Relaxed crystal structures

MgFeVMo3O14 (P21), relaxed in r2SCAN+U:
{"group": "P2_1", "cell": {"a": 8.323, "b": 8.997, "c": 8.534, "beta": 112.7}, "sites": [["Mg", "2a", 0.25, 0.0021, 0.4305], ["Fe", "2a", 0.2361, 0.0052, 0.0573], ["V", "2a", 0.1171, 0.6456, 0.9025], ["Mo", "2a", 0.0461, 0.627, 0.365], ["Mo", "2a", 0.3853, 0.3629, 0.6004], ["Mo", "2a", 0.4478, 0.3864, 0.1384], ["O", "2a", 0.0565, 0.0961, 0.8541], ["O", "2a", 0.1023, 0.086, 0.5463], ["O", "2a", 0.0964, 0.0754, 0.1888], ["O", "2a", 0.1163, 0.8088, 0.4001], ["O", "2a", 0.1268, 0.8112, 0.0018], ["O", "2a", 0.1899, 0.667, 0.7548], ["O", "2a", 0.2355, 0.4971, 0.4439], ["O", "2a", 0.262, 0.5124, 0.0582], ["O", "2a", 0.3048, 0.3281, 0.7513], ["O", "2a", 0.3757, 0.2015, 0.1019], ["O", "2a", 0.3879, 0.1974, 0.4989], ["O", "2a", 0.3972, 0.9339, 0.2929], ["O", "2a", 0.4021, 0.9356, 0.951], ["O", "2a", 0.4537, 0.916, 0.6428]]}

MgFeVMo3O14 (P1), relaxed in r2SCAN+U:
{"group": "P1", "cell": {"a": 5.533, "b": 6.794, "c": 7.95, "alpha": 95.98, "beta": 93.54, "gamma": 100.93}, "sites": [["Fe", "1a", 0.8269, 0.304, 0.413], ["Mg", "1a", 0.2025, 0.6866, 0.601], ["V", "1a", 0.3234, 0.23, 0.6669], ["Mo", "1a", 0.6754, 0.7424, 0.3226], ["Mo", "1a", 0.2775, 0.2131, 0.1109], ["Mo", "1a", 0.7825, 0.7926, 0.887], ["O", "1a", 0.1277, 0.367, 0.5723], ["O", "1a", 0.878, 0.6199, 0.4387], ["O", "1a", 0.604, 0.2898, 0.5923], ["O", "1a", 0.3813, 0.683, 0.3829], ["O", "1a", 0.0422, 0.3053, 0.216], ["O", "1a", 1.0181, 0.6826, 0.8112], ["O", "1a", 0.552, 0.332, 0.2409], ["O", "1a", 0.5323, 0.7314, 0.7349], ["O", "1a", 0.7768, 0.0011, 0.3757], ["O", "1a", 0.2133, 0.99, 0.612], ["O", "1a", 0.345, 0.287, 0.8964], ["O", "1a", 0.6837, 0.6926, 0.0909], ["O", "1a", 0.2576, 0.9621, 0.1268], ["O", "1a", 0.8776, 0.051, 0.9197]]}
